Relaxed structures from a DFT study of a Si vacancy near the interface of SiO2 on the polar faces of 4H-SiC (model 4)

They can include metastable forms and reference structures, such as a clean host or a free molecule. Learned potentials proposed many of the starting structures, and made any amorphous part.

A periodic cell (C92H8O62Si117, charge +2), relaxed in r2SCAN:
279
Lattice="11.0972 0 0 -0.4268 11.089 0 -0.2095 -0.4619 25.8273" pbc="T T T"
C 10.21 9.218 0.468
C 8.886 4.119 0.645
C 1.638 0.393 0.701
C 9.74 1.121 0.714
C 6.715 1.915 0.688
C 0.759 3.341 0.707
C 7.172 9.958 0.673
C 4.184 10.666 0.749
C 3.768 2.57 0.832
C 5.924 4.714 0.812
C 2.946 5.534 0.769
C -0.046 6.292 0.759
C 8.046 7.035 0.797
C 5.059 7.736 0.824
C 2.176 8.566 0.762
Si 6.322 0.152 1.247
Si 9.773 7.554 1.233
Si 0.772 9.748 1.239
Si 8.937 10.441 1.177
Si 0.354 1.621 1.325
Si 8.45 2.368 1.289
Si 2.479 3.818 1.345
Si 10.588 4.579 1.33
Si 1.685 6.789 1.287
Si 3.346 0.834 1.368
Si 7.634 5.301 1.369
Si 4.644 6.002 1.353
Si 6.756 8.237 1.367
Si 5.448 3.051 1.512
Si 3.832 8.976 1.51
C 6.397 0.105 3.196
C 0.369 1.629 3.222
C 8.498 2.31 3.212
C 2.495 3.814 3.249
C 10.597 4.618 3.233
C 1.67 6.787 3.206
C 9.82 7.774 3.228
C 0.551 9.667 3.216
C 9.088 10.296 3.188
C 3.329 0.807 3.265
C 7.661 5.32 3.265
C 4.658 6.014 3.26
C 6.749 8.252 3.256
C 3.755 8.99 3.348
C 5.487 3.049 3.351
C 10.181 9.243 3.357
Si 9.803 1.061 3.828
Si -0.04 6.367 3.833
Si 7.254 9.939 3.836
Si 1.582 0.351 3.852
Si 6.796 1.82 3.886
Si 3.753 2.561 3.906
Si 0.785 3.361 3.861
Si 8.92 4.057 3.872
Si 5.938 4.805 3.908
Si 2.939 5.537 3.858
Si 8.072 7.086 3.861
Si 5.053 7.74 3.909
Si 2.004 8.488 3.87
Si 4.238 10.712 3.892
C 1.623 0.333 5.744
C 9.764 1.054 5.732
C 0.781 3.332 5.747
C 2.926 5.549 5.745
C -0.08 6.332 5.731
C 7.255 9.977 5.739
C 6.789 1.831 5.773
C 3.772 2.568 5.778
C 8.912 4.045 5.758
C 5.936 4.805 5.78
C 8.089 7.045 5.751
C 5.066 7.76 5.781
C 2.024 8.524 5.755
C 4.238 10.72 5.772
Si 8.058 0.61 6.416
Si 5.076 1.351 6.419
Si 2.061 2.102 6.399
Si 10.191 2.819 6.405
Si 7.208 3.56 6.416
Si 4.212 4.308 6.393
Si 1.223 5.06 6.382
Si 9.334 5.775 6.393
Si 6.343 6.53 6.414
Si 3.348 7.265 6.399
Si 5.51 9.48 6.414
Si 2.518 10.232 6.399
Si -0.052 -0.097 6.456
Si 0.377 7.996 6.461
Si 8.457 8.739 6.458
C -0.058 -0.122 8.305
C 8.057 0.61 8.305
C 5.075 1.349 8.306
C 2.07 2.101 8.276
C 10.184 2.815 8.3
C 7.208 3.564 8.307
C 4.214 4.305 8.267
C 1.217 5.051 8.259
C 9.33 5.778 8.277
C 6.341 6.527 8.289
C 3.356 7.271 8.277
C 0.361 8.013 8.312
C 8.482 8.749 8.308
C 5.509 9.489 8.305
C 2.515 10.232 8.282
Si 1.672 0.383 8.917
Si 3.789 2.584 8.907
Si 0.791 3.333 8.928
Si 8.914 4.055 8.948
Si 5.916 4.792 8.921
Si 2.933 5.531 8.893
Si -0.064 6.259 8.913
Si 8.043 7.001 8.917
Si 5.064 7.765 8.933
Si 2.095 8.509 8.921
Si 10.182 9.252 8.949
Si 9.744 1.102 8.966
Si 6.777 1.846 8.956
Si 7.205 9.991 8.965
Si 4.221 10.716 8.952
C 1.664 0.393 10.773
C 6.78 1.845 10.843
C 3.791 2.577 10.77
C 0.791 3.343 10.816
C 8.922 4.064 10.844
C 5.91 4.788 10.795
C 2.937 5.517 10.751
C -0.053 6.27 10.772
C 8.038 7.014 10.772
C 5.057 7.766 10.817
C 2.083 8.499 10.784
C 10.186 9.259 10.802
C 4.215 10.706 10.85
C 9.748 1.092 10.857
C 7.212 9.983 10.853
Si 0.369 1.611 11.43
Si 2.524 3.789 11.427
Si 7.61 5.286 11.432
Si 4.625 6.028 11.409
Si 1.668 6.75 11.373
Si 9.761 7.511 11.357
Si 0.815 9.758 11.387
Si 6.352 0.124 11.5
Si 3.371 0.883 11.45
Si 8.483 2.347 11.509
Si 5.47 3.062 11.456
Si 10.626 4.582 11.516
Si 6.775 8.252 11.45
Si 3.765 8.978 11.503
Si 8.913 10.45 11.55
C 1.702 6.698 13.209
C 9.754 7.511 13.167
C 0.853 9.805 13.222
C 0.354 1.615 13.28
C 2.636 3.671 13.322
C 7.572 5.275 13.306
C 4.605 6.031 13.273
C 6.783 8.245 13.333
C 6.351 0.124 13.391
C 3.405 1.033 13.361
C 8.466 2.358 13.423
C 5.316 3.014 13.368
C 10.653 4.607 13.511
C 3.742 8.978 13.469
C 8.923 10.419 13.562
C 3.78 2.579 13.791
Si 8.1 7.013 13.844
Si 1.672 0.426 13.89
Si 5.816 4.775 13.911
Si 2.938 5.462 13.891
Si 9.784 1.114 14.025
Si 6.732 1.863 14.027
Si 0.866 3.288 13.98
Si 8.864 4.111 14.038
Si 0.008 6.479 13.959
Si 5.093 7.707 13.951
Si 1.909 8.427 13.951
Si 10.355 9.107 13.966
Si 4.192 10.759 13.992
Si 7.136 9.94 14.083
H 3.763 2.596 14.884
C 0.389 8.014 15.172
O 1.499 0.453 15.532
O 5.646 4.892 15.535
O 2.813 5.429 15.516
O 8.425 6.97 15.451
O 6.918 1.923 15.65
O 0.893 3.027 15.619
O 5.367 7.494 15.56
O 4.246 10.681 15.63
O 10.06 1.224 15.652
O 8.591 4.339 15.654
O 6.756 9.859 15.702
Si 0.476 1.549 16.199
H 0.393 8.071 16.253
Si 8.442 5.732 16.509
Si 5.597 6.196 16.527
Si 5.443 10.214 16.633
Si 2.881 5.491 17.131
Si 6.708 1.855 17.252
O 7.031 6.007 17.312
O 9.774 5.719 17.402
O 1.429 6.105 17.527
O 4.29 6.26 17.486
O 6.251 0.357 17.592
O 5.491 2.858 17.58
O 0.583 1.472 17.782
O 4.859 9.187 17.762
O 3.167 4.104 17.914
O 8.001 2.052 18.221
Si -0.038 6.204 18.231
O -0.379 7.761 18.553
Si 4.445 3.428 18.666
O 10.485 10.389 19.13
Si 0.231 0.88 19.241
Si 4.556 9.62 19.31
O 3.9 -0.273 19.446
O 3.736 2.285 19.514
O 0.039 5.23 19.544
Si -0.031 8.953 19.588
O 5.377 4.31 19.683
O 1.571 8.99 19.724
O 10.112 1.792 19.816
Si 8.493 1.984 19.781
O 5.916 10.026 20.024
O 1.568 0.931 20.154
Si 3.188 0.959 20.201
O 2.249 6.453 20.226
O 4.02 8.356 20.179
O 7.913 3.385 20.404
Si 2.518 8.012 20.595
O 7.958 0.764 20.726
Si 1.082 5.437 20.742
Si 6.425 3.884 20.857
O 8.221 9.255 20.894
O 10.566 8.482 21.063
Si 7.057 10.351 21.068
O 1.811 4.142 21.401
O 5.798 2.59 21.597
O 8.563 6.736 21.712
Si 9.135 8.249 21.746
O 3.643 1.056 21.77
O 6.522 5.127 21.892
O 0.388 6.16 22.02
O 2.134 8.215 22.18
Si 4.564 2.147 22.514
O 6.573 10.077 22.604
Si 7.478 6.1 22.738
Si 2.451 4.372 22.889
O 3.779 3.492 22.97
Si 1.392 7.014 22.989
O 2.622 5.956 23.286
O 6.642 7.376 23.389
O 9.182 8.577 23.356
Si 6.265 8.948 23.719
O 5.2 1.533 23.892
O 8.231 5.184 23.901
O 4.659 9.035 23.97
O -0.003 10.075 24.036
O 1.004 1.45 24.114
O 7.657 2.543 24.052
O 10.12 3.262 24.094
O 1.474 3.955 24.092
O 0.344 7.47 24.15
O 2.987 -0.325 24.15
Si 10.386 8.686 24.427
Si 8.648 3.736 24.564
Si 1.482 0.016 24.652
Si 0.476 2.867 24.678
Si 6.269 2.273 24.849
Si 3.48 9.638 24.871
O 7.063 9.468 25.051
O 5.747 3.835 25.226
O 2.442 8.357 25.21
H 9.535 0.669 25.44
H 2.774 5.08 25.505
H -0.261 5.829 25.488
H 7.807 6.566 25.53
H 3.629 2.113 25.565
H 4.784 7.287 25.558

A periodic cell (C92H8O62Si117, charge +2), relaxed in r2SCAN:
279
Lattice="11.0972 0 0 -0.4268 11.089 0 -0.2095 -0.4619 25.8273" pbc="T T T"
C 8.88 4.078 0.642
C 10.21 9.149 0.604
C 1.633 0.356 0.75
C 6.712 1.886 0.686
C 0.758 3.301 0.708
C 7.193 9.935 0.722
C 9.745 1.068 0.761
C 3.758 2.548 0.83
C 5.909 4.685 0.799
C 2.936 5.521 0.771
C -0.045 6.235 0.777
C 8.04 6.989 0.825
C 5.064 7.721 0.833
C 2.163 8.559 0.822
C 4.185 10.651 0.771
Si 6.327 0.128 1.266
Si 8.448 2.328 1.291
Si 2.474 3.8 1.343
Si 10.585 4.518 1.325
Si 4.638 5.986 1.348
Si 1.678 6.778 1.295
Si 9.766 7.455 1.287
Si 8.969 10.401 1.32
Si 3.345 0.817 1.386
Si 0.356 1.592 1.353
Si 7.616 5.247 1.359
Si 6.764 8.217 1.381
Si 0.748 9.734 1.377
Si 5.44 3.024 1.506
Si 3.837 8.96 1.528
C 6.403 0.092 3.205
C 0.374 1.61 3.246
C 8.478 2.301 3.212
C 2.49 3.814 3.248
C 10.584 4.535 3.22
C 7.621 5.245 3.249
C 1.612 6.813 3.207
C 3.355 0.817 3.275
C 5.477 3.032 3.344
C 4.648 6.012 3.255
C 6.815 8.24 3.263
C 0.568 9.714 3.343
C 9.114 10.322 3.315
C 3.78 8.982 3.36
Si -0.07 6.239 3.826
Si 1.642 0.404 3.91
Si 9.789 1.125 3.883
Si 6.785 1.81 3.897
Si 3.758 2.566 3.917
Si 0.795 3.332 3.878
Si 8.902 4.021 3.882
Si 5.903 4.774 3.913
Si 2.923 5.541 3.865
Si 8.008 6.947 3.878
Si 5.072 7.732 3.923
Si 2.027 8.506 3.924
Si 7.262 9.956 3.895
Si 4.251 10.71 3.909
C 10.298 9.662 4.022
C 10.204 9.307 5.503
C 2.93 5.558 5.741
C -0.083 6.319 5.699
C 8.089 7.033 5.729
C 1.659 0.39 5.769
C 9.757 1.124 5.754
C 6.785 1.843 5.776
C 3.782 2.588 5.782
C 0.787 3.339 5.753
C 8.907 4.061 5.757
C 5.931 4.806 5.777
C 5.084 7.762 5.782
C 2.087 8.516 5.772
C 7.201 9.997 5.757
C 4.234 10.732 5.779
Si 0.373 8.048 6.329
Si 8.493 8.785 6.328
Si -0.043 -0.06 6.388
Si 8.056 0.626 6.422
Si 5.077 1.361 6.426
Si 2.079 2.124 6.415
Si 10.187 2.848 6.417
Si 7.206 3.568 6.42
Si 4.213 4.318 6.397
Si 1.225 5.066 6.369
Si 9.336 5.784 6.389
Si 6.347 6.53 6.407
Si 3.368 7.273 6.402
Si 5.502 9.495 6.422
Si 2.525 10.246 6.408
C 1.221 5.069 8.245
C 0.354 8.037 8.227
C 8.501 8.765 8.226
C -0.055 -0.11 8.26
C 8.059 0.625 8.302
C 5.078 1.36 8.309
C 2.076 2.123 8.284
C 10.189 2.836 8.303
C 7.212 3.575 8.305
C 4.219 4.318 8.266
C 9.334 5.79 8.263
C 6.349 6.537 8.278
C 3.364 7.278 8.274
C 5.508 9.498 8.306
C 2.52 10.246 8.282
Si 1.666 0.396 8.9
Si 9.755 1.111 8.947
Si 3.793 2.598 8.912
Si 0.795 3.354 8.927
Si 8.919 4.072 8.945
Si 5.922 4.805 8.917
Si 2.938 5.544 8.887
Si -0.057 6.293 8.877
Si 8.055 7.033 8.882
Si 5.067 7.775 8.928
Si 2.083 8.516 8.888
Si 10.186 9.265 8.893
Si 7.22 9.991 8.933
Si 6.782 1.856 8.955
Si 4.224 10.724 8.953
C 2.94 5.526 10.744
C -0.048 6.289 10.743
C 8.043 7.032 10.744
C 1.665 0.407 10.759
C 9.754 1.105 10.841
C 6.785 1.856 10.84
C 3.797 2.59 10.772
C 0.796 3.359 10.811
C 8.926 4.08 10.837
C 5.914 4.8 10.79
C 5.061 7.775 10.81
C 2.081 8.508 10.758
C 10.189 9.271 10.761
C 7.218 9.99 10.829
C 4.218 10.716 10.846
Si 9.766 7.528 11.329
Si 3.373 0.893 11.444
Si 0.372 1.623 11.419
Si 2.528 3.801 11.424
Si 7.616 5.305 11.418
Si 4.628 6.038 11.402
Si 1.669 6.763 11.357
Si 6.78 8.265 11.434
Si 0.814 9.768 11.362
Si 6.359 0.13 11.489
Si 8.489 2.359 11.498
Si 5.476 3.072 11.455
Si 10.632 4.601 11.5
Si 3.763 8.986 11.486
Si 8.92 10.459 11.523
C 9.758 7.523 13.142
C 1.705 6.708 13.194
C 0.855 9.815 13.199
C 0.357 1.625 13.27
C 2.639 3.68 13.32
C 7.577 5.289 13.294
C 4.607 6.04 13.267
C 6.786 8.255 13.32
C 6.357 0.132 13.384
C 3.409 1.041 13.357
C 8.471 2.37 13.414
C 5.322 3.024 13.366
C 10.659 4.621 13.499
C 3.742 8.986 13.454
C 8.927 10.427 13.541
C 3.784 2.588 13.788
Si 8.107 7.027 13.827
Si 1.674 0.433 13.877
Si 5.822 4.787 13.903
Si 2.94 5.473 13.885
Si 0.01 6.492 13.941
Si 5.095 7.717 13.938
Si 1.909 8.438 13.934
Si 10.357 9.118 13.944
Si 9.786 1.121 14.009
Si 6.739 1.871 14.022
Si 0.867 3.297 13.975
Si 8.87 4.126 14.026
Si 4.197 10.763 13.985
Si 7.143 9.948 14.072
H 3.767 2.603 14.881
C 0.388 8.027 15.154
O 8.439 6.988 15.435
O 1.496 0.454 15.52
O 5.655 4.906 15.528
O 2.813 5.443 15.513
O 10.056 1.223 15.638
O 6.928 1.927 15.648
O 0.888 3.027 15.615
O 8.604 4.358 15.645
O 5.368 7.508 15.55
O 4.253 10.665 15.625
O 6.768 9.864 15.695
Si 0.469 1.545 16.188
H 0.39 8.082 16.236
Si 8.455 5.753 16.496
Si 5.606 6.211 16.517
Si 5.454 10.207 16.63
Si 2.891 5.501 17.128
Si 6.714 1.853 17.25
O 7.043 6.029 17.299
O 9.785 5.749 17.396
O 1.442 6.117 17.538
O 4.301 6.268 17.48
O 6.25 0.356 17.587
O 5.503 2.864 17.579
O 0.565 1.449 17.773
O 4.888 9.182 17.776
O 3.179 4.113 17.913
O 8 2.039 18.235
Si -0.027 6.214 18.238
O -0.361 7.765 18.593
Si 4.454 3.431 18.663
Si 0.228 0.876 19.242
O 10.475 10.383 19.171
Si 4.567 9.615 19.321
O 3.908 -0.277 19.43
O 3.746 2.284 19.509
O 0.043 5.229 19.546
Si -0.035 8.953 19.639
O 5.384 4.307 19.692
O 10.114 1.791 19.823
Si 8.495 1.974 19.794
O 1.565 9.009 19.796
O 1.576 0.937 20.138
O 5.917 10.02 20.062
Si 3.194 0.954 20.185
O 4.014 8.362 20.203
O 2.244 6.458 20.253
O 7.92 3.379 20.416
Si 2.518 8.014 20.639
O 7.968 0.755 20.751
Si 1.078 5.432 20.751
Si 6.429 3.874 20.864
O 8.218 9.248 20.972
O 10.558 8.474 21.112
Si 7.054 10.35 21.112
O 1.805 4.132 21.402
O 5.811 2.566 21.592
O 8.554 6.72 21.741
O 3.648 1.037 21.758
Si 9.134 8.229 21.805
O 6.515 5.11 21.913
O 0.379 6.141 22.038
O 2.137 8.184 22.232
Si 4.572 2.124 22.501
O 6.564 10.082 22.653
Si 7.464 6.087 22.763
O 3.798 3.479 22.944
Si 2.454 4.334 22.888
Si 1.383 6.976 23.021
O 2.604 5.911 23.32
O 6.636 7.368 23.421
O 9.186 8.504 23.431
Si 6.271 8.944 23.766
O 5.196 1.505 23.884
O 8.216 5.165 23.926
O 7.655 2.516 24.05
O 4.662 9.024 24.022
O 0.935 1.371 24.137
O 10.122 3.258 24.095
O 1.504 3.86 24.09
O -0.023 9.997 24.132
O 2.967 -0.341 24.174
O 0.342 7.398 24.207
Si 10.382 8.605 24.514
Si 8.643 3.709 24.562
Si 1.46 -0.037 24.706
Si 0.467 2.814 24.678
Si 6.264 2.241 24.843
Si 3.466 9.631 24.903
O 7.095 9.447 25.098
O 5.73 3.801 25.216
O 2.395 8.382 25.262
H 9.536 0.571 25.487
H 2.753 5.074 25.506
H -0.292 5.797 25.506
H 3.616 2.087 25.562
H 7.855 6.542 25.555
H 4.799 7.286 25.567

A periodic cell (C92H8O62Si117), relaxed in r2SCAN:
279
Lattice="11.0972 0 0 -0.4268 11.089 0 -0.2095 -0.4619 25.8273" pbc="T T T"
C 8.889 4.143 0.642
C 10.218 9.232 0.551
C 1.647 0.423 0.687
C 9.75 1.155 0.684
C 6.718 1.933 0.685
C 0.766 3.355 0.705
C 2.188 8.576 0.747
C 7.178 9.977 0.663
C 4.183 10.679 0.73
C 3.775 2.593 0.825
C 5.927 4.733 0.811
C 2.949 5.554 0.78
C -0.043 6.307 0.773
C 8.054 7.055 0.799
C 5.075 7.753 0.829
Si 6.322 0.165 1.245
Si 8.928 10.493 1.233
Si 0.357 1.631 1.329
Si 8.459 2.39 1.288
Si 10.597 4.594 1.341
Si 1.679 6.807 1.309
Si 9.775 7.559 1.344
Si 0.807 9.781 1.303
Si 3.351 0.856 1.365
Si 2.484 3.835 1.352
Si 7.635 5.325 1.375
Si 4.648 6.022 1.363
Si 6.776 8.255 1.385
Si 5.452 3.071 1.514
Si 3.839 8.988 1.511
C 0.933 9.797 3.136
C 8.813 10.592 3.095
C 6.362 0.131 3.188
C 0.375 1.623 3.22
C 8.477 2.37 3.204
C 10.609 4.566 3.238
C 1.664 6.795 3.226
C 9.726 7.396 3.222
C 3.375 0.864 3.258
C 5.487 3.066 3.348
C 2.5 3.823 3.254
C 7.625 5.299 3.266
C 4.658 6.023 3.267
C 6.771 8.258 3.271
C 3.802 8.991 3.346
Si 9.773 1.111 3.833
Si 1.636 0.367 3.855
Si 6.792 1.836 3.88
Si 3.768 2.584 3.908
Si 0.796 3.336 3.868
Si 8.912 4.077 3.875
Si 5.926 4.803 3.914
Si 2.935 5.549 3.868
Si -0.039 6.309 3.879
Si 8.058 7.04 3.905
Si 5.08 7.744 3.917
Si 2.038 8.505 3.886
Si 7.233 9.968 3.857
Si 4.227 10.726 3.891
C 1.647 0.358 5.746
C 9.754 1.096 5.733
C 6.785 1.829 5.771
C 3.777 2.572 5.783
C 0.79 3.313 5.755
C 8.908 4.05 5.765
C 5.924 4.79 5.788
C 2.931 5.537 5.757
C -0.052 6.261 5.763
C 8.041 7 5.784
C 5.071 7.748 5.79
C 2.067 8.494 5.767
C 7.202 9.975 5.751
C 4.222 10.718 5.774
C 10.17 9.193 5.944
Si 8.059 0.6 6.4
Si 5.072 1.345 6.41
Si 2.067 2.084 6.392
Si 10.185 2.815 6.394
Si 7.206 3.555 6.41
Si 4.21 4.299 6.394
Si 1.225 5.031 6.386
Si 9.333 5.772 6.396
Si 6.338 6.51 6.42
Si 3.355 7.26 6.394
Si 0.372 7.977 6.391
Si 8.455 8.724 6.391
Si 5.497 9.481 6.406
Si 2.503 10.22 6.388
Si 10.607 10.955 6.351
C -0.062 -0.129 8.276
C 8.052 0.6 8.302
C 5.072 1.338 8.306
C 2.071 2.091 8.28
C 10.183 2.811 8.301
C 7.206 3.554 8.309
C 4.214 4.292 8.275
C 1.223 5.031 8.27
C 9.327 5.77 8.288
C 6.33 6.511 8.303
C 3.357 7.255 8.283
C 0.368 7.99 8.303
C 8.459 8.733 8.302
C 5.495 9.479 8.308
C 2.508 10.22 8.282
Si 1.654 0.369 8.891
Si 9.75 1.086 8.937
Si 6.777 1.833 8.943
Si 3.784 2.572 8.899
Si 0.791 3.321 8.921
Si 8.914 4.048 8.939
Si 5.912 4.78 8.918
Si 2.933 5.519 8.888
Si -0.057 6.253 8.898
Si 8.035 7 8.905
Si 5.057 7.754 8.927
Si 2.084 8.49 8.902
Si 10.176 9.237 8.893
Si 7.2 9.972 8.944
Si 4.211 10.703 8.94
C 1.657 0.382 10.765
C 9.745 1.082 10.848
C 6.777 1.834 10.842
C 3.788 2.566 10.771
C 0.789 3.33 10.818
C 8.919 4.054 10.845
C 5.907 4.775 10.801
C 2.936 5.505 10.755
C -0.055 6.259 10.77
C 8.033 7.002 10.773
C 5.054 7.756 10.822
C 2.08 8.487 10.78
C 10.181 9.246 10.778
C 7.204 9.973 10.848
C 4.209 10.696 10.849
Si 9.758 7.503 11.339
Si 3.363 0.871 11.437
Si 0.364 1.597 11.418
Si 5.466 3.049 11.45
Si 2.521 3.778 11.42
Si 7.608 5.276 11.426
Si 4.623 6.018 11.404
Si 1.664 6.74 11.363
Si 6.772 8.243 11.441
Si 0.806 9.745 11.366
Si 6.348 0.112 11.488
Si 8.481 2.335 11.495
Si 10.624 4.571 11.503
Si 3.759 8.968 11.491
Si 8.912 10.437 11.522
C 1.699 6.689 13.206
C 9.752 7.501 13.158
C 0.848 9.794 13.21
C 0.35 1.603 13.277
C 2.633 3.661 13.322
C 7.57 5.265 13.309
C 4.602 6.021 13.275
C 6.779 8.236 13.332
C 6.347 0.114 13.387
C 3.399 1.022 13.357
C 8.464 2.348 13.419
C 5.312 3.004 13.368
C 10.651 4.597 13.511
C 3.738 8.969 13.469
C 8.919 10.408 13.556
C 3.776 2.568 13.79
Si 8.1 7.006 13.833
Si 1.667 0.413 13.878
Si 5.814 4.765 13.905
Si 2.934 5.454 13.882
Si 0.004 6.47 13.948
Si 5.089 7.699 13.942
Si 1.904 8.418 13.941
Si 9.779 1.101 14.013
Si 6.73 1.852 14.014
Si 0.862 3.277 13.971
Si 8.864 4.102 14.032
Si 10.35 9.097 13.952
Si 4.187 10.751 13.982
Si 7.134 9.93 14.073
H 3.759 2.581 14.883
C 0.383 8.006 15.165
O 8.426 6.966 15.447
O 1.495 0.439 15.527
O 5.644 4.882 15.535
O 2.808 5.427 15.514
O 10.054 1.21 15.647
O 6.917 1.911 15.643
O 0.889 3.015 15.616
O 5.363 7.487 15.558
O 4.24 10.681 15.625
O 8.6 4.335 15.657
O 6.75 9.853 15.7
Si 0.47 1.535 16.186
H 0.384 8.064 16.246
Si 8.445 5.73 16.502
Si 5.596 6.189 16.518
Si 5.436 10.209 16.623
Si 2.881 5.487 17.124
Si 6.711 1.844 17.241
O 7.031 6.002 17.307
O 9.769 5.728 17.415
O 1.427 6.095 17.535
O 4.29 6.254 17.483
O 6.246 0.35 17.589
O 5.5 2.853 17.578
O 0.574 1.461 17.773
O 4.843 9.187 17.757
O 3.172 4.098 17.904
O 8.009 2.039 18.206
Si -0.037 6.204 18.243
O -0.368 7.762 18.573
Si 4.451 3.427 18.657
O 10.488 10.384 19.137
Si 0.235 0.875 19.236
Si 4.574 9.609 19.314
O 3.938 -0.269 19.481
O 3.739 2.281 19.497
O 0.037 5.238 19.562
Si -0.024 8.953 19.611
O 5.379 4.315 19.672
O 1.58 9.007 19.735
O 10.109 1.78 19.814
Si 8.49 1.978 19.77
O 5.968 9.964 19.99
O 1.58 0.928 20.138
Si 3.2 0.965 20.209
O 2.241 6.469 20.226
O 4.022 8.355 20.186
O 7.915 3.386 20.379
Si 2.519 8.023 20.613
O 7.93 0.767 20.707
Si 6.432 3.893 20.846
Si 1.081 5.455 20.762
O 8.271 9.296 20.935
O -0.513 8.489 21.087
Si 7.063 10.346 21.071
O 1.817 4.158 21.404
O 5.801 2.598 21.58
O 8.57 6.761 21.712
O 3.643 1.086 21.774
Si 9.158 8.267 21.794
O 6.54 5.143 21.863
O 0.395 6.178 22.04
O 2.135 8.224 22.191
Si 4.576 2.169 22.52
O 6.546 10.081 22.588
Si 7.483 6.115 22.736
Si 2.457 4.385 22.898
O 3.8 3.525 22.951
Si 1.394 7.034 23.026
O 2.627 5.969 23.289
O 6.623 7.386 23.353
O 9.188 8.566 23.401
Si 6.236 8.952 23.715
O 5.214 1.555 23.886
O 8.233 5.196 23.884
O 4.63 9.044 23.929
O 7.66 2.57 24.046
O 2.964 -0.333 24.132
O 0.99 1.458 24.09
O 10.127 3.288 24.088
O 1.485 3.951 24.087
O -0.025 10.077 24.069
O 0.337 7.481 24.17
Si 10.378 8.691 24.506
Si 8.656 3.756 24.576
Si 1.468 0.03 24.665
Si 0.477 2.872 24.686
Si 6.279 2.295 24.86
Si 3.464 9.639 24.865
O 7.025 9.455 25.039
O 5.748 3.855 25.219
O 2.459 8.333 25.187
H 9.561 0.725 25.412
H 2.775 5.102 25.517
H -0.265 5.846 25.505
H 7.823 6.604 25.534
H 3.631 2.147 25.559
H 4.806 7.295 25.564
